Relaxed structures from a DFT study of these cases:
- a large monolayer island on the (110) surface of Cu (Fm-3m); unreconstructed, the step along [1-12] and the step along [001]
- the step along [1-10] on the (110) surface of Cu (Fm-3m); unreconstructed, one layer high
- the step along [1-12] on the (110) surface of Cu (Fm-3m); unreconstructed, one layer high
- the step along [001] on the (110) surface of Cu (Fm-3m); unreconstructed, one layer high

They can include metastable forms, forms that only their symmetry keeps from distorting, and reference structures, such as a clean host or a free molecule. Many lattices were held, and may come from another functional.

A slab (86 Cu atoms), relaxed in PBEsol:
86
Lattice="4.3717 0 0 2.1859 12.4293 0 0 0 29.8" pbc="T T F"
Cu 3.657 12.331 6.154
Cu 2.93 1.912 6.321
Cu 4.374 3.967 6.512
Cu 1.458 6.013 6.709
Cu 2.912 8.062 6.903
Cu 4.356 10.129 7.075
Cu 5.836 12.158 7.247
Cu 0.728 1.808 7.457
Cu 2.189 3.852 7.646
Cu 3.643 5.902 7.842
Cu 5.094 7.957 8.035
Cu 2.175 9.996 8.238
Cu 3.635 12.034 8.532
Cu 2.916 1.667 8.754
Cu 4.373 3.721 8.948
Cu 1.456 5.772 9.147
Cu 2.912 7.819 9.343
Cu 4.377 9.858 9.551
Cu 5.832 11.91 9.774
Cu 0.733 1.537 9.986
Cu 2.186 3.594 10.188
Cu 3.642 5.644 10.387
Cu 5.101 7.693 10.591
Cu 2.19 9.741 10.796
Cu 3.648 11.787 11.024
Cu 2.918 1.41 11.248
Cu 4.372 3.462 11.452
Cu 1.457 5.513 11.656
Cu 2.916 7.562 11.858
Cu 4.377 9.61 12.069
Cu 5.835 11.661 12.289
Cu 0.731 1.283 12.499
Cu 2.185 3.335 12.705
Cu 3.643 5.385 12.907
Cu 5.101 7.433 13.111
Cu 2.19 9.481 13.317
Cu 3.647 11.532 13.532
Cu 2.914 1.154 13.755
Cu 4.37 3.206 13.965
Cu 1.457 5.255 14.171
Cu 2.916 7.304 14.375
Cu 4.375 9.354 14.583
Cu 5.832 11.404 14.794
Cu 0.726 1.026 15.006
Cu 2.182 3.075 15.217
Cu 3.642 5.125 15.425
Cu 5.1 7.174 15.629
Cu 2.188 9.223 15.835
Cu 3.643 11.275 16.045
Cu 2.911 0.898 16.268
Cu 4.368 2.948 16.483
Cu 1.456 4.996 16.689
Cu 2.915 7.045 16.893
Cu 4.373 9.094 17.095
Cu 5.827 11.146 17.301
Cu 0.722 0.769 17.511
Cu 2.181 2.819 17.731
Cu 3.642 4.868 17.942
Cu 5.101 6.917 18.144
Cu 2.186 8.968 18.348
Cu 3.64 11.019 18.552
Cu 2.909 0.642 18.776
Cu 4.367 2.689 19.004
Cu 1.457 4.737 19.209
Cu 2.915 6.785 19.413
Cu 4.372 8.835 19.612
Cu 5.825 10.892 19.814
Cu 0.726 0.519 20.026
Cu 2.181 2.572 20.249
Cu 3.646 4.61 20.457
Cu 5.102 6.658 20.653
Cu 2.184 8.708 20.852
Cu 3.641 10.762 21.046
Cu 2.922 0.395 21.268
Cu 4.382 2.433 21.562
Cu 1.464 4.472 21.765
Cu 2.915 6.527 21.958
Cu 4.369 8.577 22.154
Cu 5.829 10.622 22.343
Cu 0.721 0.271 22.553
Cu 2.201 2.3 22.725
Cu 3.645 4.367 22.897
Cu 5.1 6.416 23.091
Cu 2.183 8.463 23.288
Cu 3.628 10.517 23.479
Cu 2.901 0.098 23.646

A slab (62 Cu atoms), relaxed in PBEsol:
62
Lattice="4.3717 0 0 2.1859 12.4293 0 0 0 24.8" pbc="T T F"
Cu 3.661 12.077 6.169
Cu 2.932 1.66 6.331
Cu 4.373 3.715 6.524
Cu 1.457 5.761 6.728
Cu 2.913 7.809 6.927
Cu 4.356 9.874 7.097
Cu 5.838 11.903 7.261
Cu 0.728 1.555 7.466
Cu 2.187 3.599 7.655
Cu 3.642 5.648 7.858
Cu 5.094 7.703 8.056
Cu 2.174 9.743 8.256
Cu 3.634 11.78 8.546
Cu 2.914 1.411 8.763
Cu 4.369 3.465 8.962
Cu 1.454 5.513 9.165
Cu 2.91 7.56 9.366
Cu 4.375 9.601 9.571
Cu 5.831 11.655 9.787
Cu 0.729 1.283 9.995
Cu 2.183 3.336 10.198
Cu 3.64 5.386 10.403
Cu 5.099 7.433 10.61
Cu 2.189 9.481 10.813
Cu 3.646 11.529 11.037
Cu 2.913 1.153 11.259
Cu 4.368 3.206 11.467
Cu 1.456 5.256 11.671
Cu 2.916 7.305 11.877
Cu 4.376 9.353 12.085
Cu 5.832 11.403 12.296
Cu 0.726 1.026 12.504
Cu 2.181 3.076 12.715
Cu 3.642 5.125 12.923
Cu 5.101 7.174 13.129
Cu 2.19 9.224 13.333
Cu 3.644 11.276 13.541
Cu 2.911 0.901 13.763
Cu 4.368 2.948 13.987
Cu 1.458 4.996 14.19
Cu 2.917 7.043 14.397
Cu 4.375 9.093 14.602
Cu 5.829 11.147 14.805
Cu 0.726 0.775 15.013
Cu 2.182 2.829 15.229
Cu 3.648 4.869 15.434
Cu 5.104 6.916 15.635
Cu 2.189 8.965 15.838
Cu 3.644 11.018 16.037
Cu 2.924 0.649 16.254
Cu 4.383 2.686 16.544
Cu 1.463 4.726 16.744
Cu 2.915 6.781 16.942
Cu 4.371 8.831 17.145
Cu 5.83 10.874 17.334
Cu 0.719 0.527 17.539
Cu 2.202 2.556 17.703
Cu 3.644 4.62 17.873
Cu 5.101 6.668 18.072
Cu 2.185 8.714 18.276
Cu 3.626 10.77 18.469
Cu 2.896 0.352 18.631

A slab (21 Cu atoms), relaxed in PBEsol:
21
Lattice="3.5695 0 0 1.7848 3.9908 0 0 0 28" pbc="T T F"
Cu 1.785 3.98 6.156
Cu 3.569 2.401 6.828
Cu 1.785 0.822 7.579
Cu 1.785 3.181 8.428
Cu 3.57 1.59 9.218
Cu 1.785 0.009 10.01
Cu 1.785 2.405 10.807
Cu 3.57 0.805 11.61
Cu 3.57 3.196 12.408
Cu 1.785 1.599 13.2
Cu 0 0 14
Cu 3.57 2.392 14.8
Cu 1.785 0.795 15.592
Cu 1.785 3.186 16.39
Cu 3.57 1.586 17.193
Cu 3.57 3.982 17.99
Cu 1.785 2.4 18.782
Cu 3.57 0.809 19.572
Cu 3.57 3.169 20.421
Cu 1.785 1.59 21.172
Cu 3.57 0.011 21.844

A slab (15 Cu atoms), relaxed in PBEsol:
15
Lattice="3.5695 0 0 1.7848 3.9908 0 0 0 23.2" pbc="T T F"
Cu 1.785 3.174 6.142
Cu 3.57 1.597 6.816
Cu 1.785 0.014 7.57
Cu 1.785 2.377 8.42
Cu 3.57 0.785 9.209
Cu 3.57 3.192 10.003
Cu 1.785 1.598 10.798
Cu 0 0 11.6
Cu 3.569 2.393 12.402
Cu 1.785 0.799 13.197
Cu 1.785 3.206 13.991
Cu 3.57 1.614 14.78
Cu 3.57 3.977 15.63
Cu 1.785 2.394 16.384
Cu 3.57 0.817 17.058

A slab (36 Cu atoms), relaxed in PBEsol:
36
Lattice="3.5695 0 0 1.7848 6.435 0 0 0 29.3" pbc="T T F"
Cu 1.785 1.721 6.126
Cu 1.785 4.194 6.562
Cu 3.57 0.236 6.991
Cu 3.57 2.725 7.444
Cu 3.57 5.208 7.918
Cu 1.785 1.224 8.48
Cu 1.785 3.713 8.962
Cu 1.785 6.183 9.456
Cu 3.57 2.232 9.946
Cu 3.57 4.708 10.431
Cu 1.785 0.745 10.939
Cu 1.785 3.222 11.431
Cu 1.785 5.696 11.925
Cu 3.57 1.735 12.42
Cu 3.57 4.209 12.91
Cu 1.785 0.249 13.414
Cu 1.785 2.724 13.91
Cu 1.785 5.197 14.401
Cu 3.57 1.238 14.899
Cu 3.57 3.711 15.39
Cu 3.569 6.186 15.886
Cu 1.785 2.226 16.39
Cu 1.785 4.7 16.88
Cu 3.57 0.739 17.375
Cu 3.57 3.213 17.869
Cu 3.57 5.69 18.361
Cu 1.785 1.727 18.869
Cu 1.785 4.203 19.354
Cu 3.57 0.252 19.844
Cu 3.57 2.722 20.338
Cu 3.57 5.211 20.82
Cu 1.785 1.227 21.382
Cu 1.785 3.71 21.856
Cu 1.785 6.199 22.309
Cu 3.57 2.241 22.738
Cu 3.57 4.714 23.174

A slab (26 Cu atoms), relaxed in PBEsol:
26
Lattice="3.5695 0 0 1.7848 6.435 0 0 0 24.4" pbc="T T F"
Cu 1.785 1.229 6.154
Cu 1.785 3.7 6.583
Cu 1.785 6.18 7.008
Cu 3.57 2.232 7.468
Cu 3.569 4.713 7.934
Cu 1.785 0.725 8.511
Cu 1.785 3.215 8.99
Cu 1.785 5.68 9.478
Cu 3.57 1.73 9.972
Cu 3.57 4.206 10.459
Cu 1.785 0.243 10.967
Cu 1.785 2.722 11.463
Cu 1.785 5.196 11.952
Cu 3.57 1.239 12.448
Cu 3.569 3.713 12.937
Cu 3.569 6.192 13.433
Cu 1.785 2.229 13.941
Cu 1.785 4.705 14.428
Cu 3.57 0.755 14.922
Cu 3.57 3.22 15.41
Cu 3.57 5.71 15.889
Cu 1.785 1.722 16.466
Cu 1.785 4.203 16.932
Cu 3.57 0.255 17.392
Cu 3.569 2.735 17.817
Cu 3.57 5.206 18.246

A slab (50 Cu atoms), relaxed in PBEsol:
50
Lattice="3.5695 0 0 1.7848 8.9238 0 0 0 29.5" pbc="T T F"
Cu 1.785 1.254 6.143
Cu 1.785 3.738 6.453
Cu 1.785 6.231 6.777
Cu 1.785 8.734 7.072
Cu 3.57 2.322 7.41
Cu 3.57 4.824 7.75
Cu 3.57 7.325 8.078
Cu 1.785 0.872 8.521
Cu 1.785 3.386 8.884
Cu 1.785 5.891 9.212
Cu 1.785 8.376 9.572
Cu 3.569 1.961 9.935
Cu 3.57 4.465 10.28
Cu 3.57 6.962 10.626
Cu 1.785 0.533 11.003
Cu 1.785 3.034 11.371
Cu 1.785 5.537 11.712
Cu 1.785 8.032 12.074
Cu 3.57 1.606 12.435
Cu 3.57 4.108 12.785
Cu 3.569 6.607 13.132
Cu 1.785 0.181 13.499
Cu 1.785 2.679 13.865
Cu 1.785 5.179 14.212
Cu 1.785 7.676 14.568
Cu 3.57 1.248 14.932
Cu 3.57 3.745 15.288
Cu 3.57 6.244 15.635
Cu 3.57 8.743 16.001
Cu 1.785 2.317 16.368
Cu 1.785 4.815 16.715
Cu 1.785 7.318 17.065
Cu 3.57 0.892 17.426
Cu 3.57 3.387 17.788
Cu 3.57 5.889 18.129
Cu 3.57 8.391 18.497
Cu 1.785 1.962 18.874
Cu 1.785 4.459 19.22
Cu 1.785 6.963 19.565
Cu 3.57 0.547 19.928
Cu 3.57 3.032 20.288
Cu 3.57 5.538 20.616
Cu 3.57 8.051 20.979
Cu 1.785 1.599 21.422
Cu 1.785 4.1 21.75
Cu 1.785 6.602 22.09
Cu 3.57 0.19 22.428
Cu 3.57 2.692 22.723
Cu 3.57 5.186 23.047
Cu 3.57 7.67 23.357

A slab (36 Cu atoms), relaxed in PBEsol:
36
Lattice="3.5695 0 0 1.7848 8.9238 0 0 0 24.5" pbc="T T F"
Cu 1.785 0.899 6.15
Cu 1.785 3.381 6.463
Cu 1.785 5.872 6.793
Cu 1.785 8.38 7.08
Cu 3.57 1.966 7.42
Cu 3.57 4.467 7.759
Cu 3.569 6.972 8.078
Cu 1.785 0.521 8.527
Cu 1.785 3.033 8.889
Cu 1.785 5.537 9.217
Cu 1.785 8.022 9.573
Cu 3.57 1.604 9.94
Cu 3.57 4.108 10.291
Cu 3.57 6.605 10.623
Cu 1.785 0.176 11.006
Cu 1.785 2.676 11.373
Cu 1.785 5.179 11.711
Cu 1.785 7.674 12.064
Cu 3.57 1.249 12.436
Cu 3.57 3.745 12.789
Cu 3.57 6.248 13.127
Cu 3.57 8.747 13.494
Cu 1.785 2.318 13.877
Cu 1.785 4.815 14.209
Cu 1.785 7.32 14.56
Cu 3.57 0.902 14.927
Cu 3.569 3.387 15.283
Cu 3.57 5.891 15.611
Cu 3.569 8.403 15.973
Cu 1.785 1.952 16.422
Cu 1.785 4.456 16.741
Cu 1.785 6.958 17.08
Cu 3.57 0.544 17.42
Cu 3.57 3.052 17.707
Cu 3.57 5.543 18.037
Cu 3.57 8.025 18.35

A slab (78 Cu atoms), relaxed in PBEsol:
78
Lattice="3.5695 0 0 1.7848 13.9393 0 0 0 29.6" pbc="T T F"
Cu 1.785 0.817 6.154
Cu 1.785 3.313 6.342
Cu 1.785 5.817 6.551
Cu 1.785 8.328 6.761
Cu 1.785 10.842 6.972
Cu 1.785 13.361 7.153
Cu 3.569 1.946 7.369
Cu 3.57 4.461 7.587
Cu 3.57 6.973 7.794
Cu 3.57 9.485 8.004
Cu 3.569 12 8.217
Cu 1.785 0.555 8.547
Cu 1.785 3.082 8.782
Cu 1.785 5.598 8.994
Cu 1.785 8.112 9.206
Cu 1.785 10.627 9.416
Cu 1.785 13.129 9.66
Cu 3.57 1.712 9.905
Cu 3.569 4.23 10.127
Cu 3.57 6.744 10.338
Cu 3.57 9.257 10.55
Cu 3.57 11.766 10.774
Cu 1.785 0.338 11.037
Cu 1.785 2.857 11.281
Cu 1.785 5.373 11.498
Cu 1.785 7.886 11.714
Cu 1.785 10.399 11.928
Cu 1.785 12.91 12.169
Cu 3.57 1.486 12.413
Cu 3.57 4 12.637
Cu 3.57 6.516 12.854
Cu 3.57 9.029 13.07
Cu 3.57 11.541 13.293
Cu 1.785 0.114 13.542
Cu 1.785 2.63 13.787
Cu 1.785 5.144 14.007
Cu 1.785 7.657 14.226
Cu 1.785 10.169 14.443
Cu 1.785 12.682 14.677
Cu 3.57 1.257 14.923
Cu 3.569 3.771 15.157
Cu 3.569 6.282 15.374
Cu 3.57 8.796 15.593
Cu 3.569 11.31 15.813
Cu 3.57 13.825 16.058
Cu 1.785 2.398 16.307
Cu 1.785 4.91 16.53
Cu 1.785 7.423 16.746
Cu 1.785 9.94 16.963
Cu 1.785 12.454 17.187
Cu 3.57 1.03 17.431
Cu 3.57 3.541 17.672
Cu 3.57 6.054 17.886
Cu 3.57 8.567 18.102
Cu 3.57 11.083 18.319
Cu 3.57 13.601 18.563
Cu 1.785 2.173 18.826
Cu 1.785 4.682 19.05
Cu 1.785 7.195 19.262
Cu 1.785 9.71 19.473
Cu 1.785 12.227 19.695
Cu 3.57 0.811 19.94
Cu 3.57 3.312 20.184
Cu 3.57 5.827 20.394
Cu 3.57 8.341 20.606
Cu 3.57 10.857 20.818
Cu 3.569 13.385 21.053
Cu 1.785 1.939 21.383
Cu 1.785 4.455 21.596
Cu 1.785 6.966 21.806
Cu 1.785 9.478 22.013
Cu 1.785 11.993 22.231
Cu 3.57 0.578 22.447
Cu 3.57 3.097 22.628
Cu 3.57 5.612 22.839
Cu 3.57 8.123 23.049
Cu 3.57 10.626 23.258
Cu 3.57 13.122 23.446

A slab (57 Cu atoms), relaxed in PBEsol:
57
Lattice="3.5695 0 0 1.7848 13.9393 0 0 0 24.8" pbc="T T F"
Cu 3.57 13.273 6.151
Cu 1.785 1.837 6.332
Cu 1.785 4.34 6.543
Cu 1.785 6.847 6.762
Cu 1.785 9.359 6.987
Cu 1.785 11.881 7.16
Cu 3.57 0.466 7.363
Cu 3.57 2.983 7.578
Cu 3.569 5.493 7.791
Cu 3.57 8.003 8.007
Cu 3.57 10.519 8.222
Cu 3.57 13.014 8.541
Cu 1.785 1.603 8.772
Cu 1.785 4.12 8.987
Cu 1.785 6.631 9.207
Cu 1.785 9.143 9.427
Cu 1.785 11.645 9.662
Cu 3.57 0.231 9.894
Cu 3.57 2.749 10.116
Cu 3.57 5.261 10.339
Cu 3.57 7.771 10.56
Cu 3.57 10.282 10.786
Cu 3.57 12.794 11.031
Cu 1.785 1.373 11.271
Cu 1.785 3.887 11.498
Cu 1.785 6.399 11.721
Cu 1.785 8.911 11.943
Cu 1.785 11.424 12.175
Cu 0 0 12.4
Cu 3.569 2.515 12.625
Cu 3.57 5.028 12.857
Cu 3.569 7.541 13.079
Cu 3.57 10.052 13.302
Cu 3.57 12.567 13.529
Cu 1.785 1.145 13.769
Cu 1.785 3.658 14.014
Cu 1.785 6.168 14.24
Cu 1.785 8.678 14.461
Cu 1.785 11.19 14.684
Cu 1.785 13.709 14.906
Cu 3.57 2.295 15.138
Cu 3.57 4.797 15.373
Cu 3.57 7.309 15.593
Cu 3.57 9.819 15.813
Cu 3.57 12.336 16.028
Cu 1.785 0.925 16.259
Cu 1.785 3.42 16.578
Cu 1.785 5.937 16.793
Cu 1.785 8.447 17.009
Cu 1.785 10.957 17.222
Cu 1.785 13.474 17.437
Cu 3.57 2.058 17.64
Cu 3.57 4.58 17.813
Cu 3.57 7.093 18.038
Cu 3.57 9.6 18.257
Cu 3.569 12.103 18.468
Cu 1.785 0.666 18.649
